Relaxed structures: Pnma Ni2Ge(100) on Fm-3m SrO(100)

1 cell of Ni2Ge(100) on 2 of SrO(100), with [010] along [011]; the film is strained by +1.6% and −3.9% in the plane and +1.4% along its normal. The learned potential PET-MAD placed the film on the substrate, for up to three pairs of terminations. DFT then relaxed up to 6 Å on each side of the interface, with the rest of the substrate held and the rest of the film rigid, and the same atoms of each slab alone.

The interface (10 Ge, 20 Ni, 14 O and 14 Sr atoms), relaxed in r2SCAN+rVV10:
58
Lattice="3.6408 0 0 0 7.2816 0 0 0 43.2" pbc="T T F"
Sr 3.64 0 6.953
O 1.819 1.816 7.024
Sr 3.64 3.641 6.953
O 1.819 5.457 7.024
O 3.639 0.001 9.505
Sr 1.821 1.822 9.503
O 3.639 3.642 9.505
Sr 1.821 5.463 9.503
Sr 0 0 12.085
O 1.82 1.82 12.085
Sr 0 3.641 12.085
O 1.82 5.461 12.085
O 0 0 14.659
Sr 1.82 1.82 14.659
O 0 3.641 14.659
Sr 1.82 5.461 14.659
Sr 0 0 17.234
O 1.82 1.82 17.234
Sr 0 3.641 17.234
O 1.82 5.461 17.234
O 0.001 7.28 19.749
Sr 1.822 1.845 19.8
O 0.002 3.641 19.843
Sr 1.822 5.436 19.798
Sr 0.003 7.274 22.217
O 1.823 1.773 22.325
O 1.823 5.505 22.335
Sr 0.003 3.649 22.512
Ni 1.824 1.423 24.309
Ni 1.824 5.879 24.374
Ge 1.824 3.685 25.143
Ge 0.004 0.02 25.212
Ni 0.004 2.382 25.814
Ni 0.004 5.043 26.205
Ni 1.824 0.697 26.763
Ni 1.825 3.295 27.456
Ge 1.824 5.676 27.581
Ge 0.004 1.967 28.062
Ni 0.004 6.927 28.29
Ni 0.004 4.381 28.809
Ni 1.825 1.257 29.373
Ni 1.824 5.98 29.957
Ge 1.825 3.619 30.146
Ge 0.003 7.26 30.629
Ni 0.004 2.339 30.817
Ni 0.003 4.892 31.378
Ni 1.823 0.758 31.937
Ni 1.825 3.312 32.455
Ge 1.824 5.65 32.744
Ge 0.004 2.088 33.215
Ni 0.003 6.991 33.4
Ni 0.005 4.428 33.918
Ni 1.824 1.232 34.48
Ni 1.825 6.091 35.017
Ni 0.005 2.47 35.602
Ge 0.006 0.129 35.835
Ge 1.826 3.811 35.803
Ni 0.005 5.112 36.301

The strained slab of Pnma Ni2Ge(100) alone (10 Ge and 20 Ni atoms), relaxed in r2SCAN+rVV10:
30
Lattice="3.6408 0 0 0 7.2816 0 0 0 25.6" pbc="T T F"
Ni 1.826 1.416 6.842
Ge 0.006 0.099 7.247
Ge 1.827 3.697 7.324
Ni 1.826 6.049 7.556
Ni 0.006 2.377 8.125
Ni 0.006 4.829 8.672
Ni 1.826 0.684 9.242
Ni 1.827 3.271 9.738
Ge 1.826 5.652 9.961
Ge 0.006 1.909 10.377
Ni 0.006 6.863 10.744
Ni 0.006 4.279 11.224
Ni 1.826 1.237 11.792
Ni 1.826 5.935 12.371
Ge 1.827 3.574 12.559
Ge 0.005 7.215 13.043
Ni 0.006 2.294 13.231
Ni 0.005 4.847 13.791
Ni 1.825 0.713 14.351
Ni 1.827 3.267 14.869
Ge 1.826 5.605 15.158
Ge 0.006 2.043 15.629
Ni 0.005 6.946 15.814
Ni 0.007 4.383 16.332
Ni 1.826 1.187 16.894
Ni 1.827 6.046 17.431
Ni 0.007 2.424 18.016
Ge 0.008 0.084 18.249
Ge 1.828 3.766 18.217
Ni 0.008 5.067 18.715
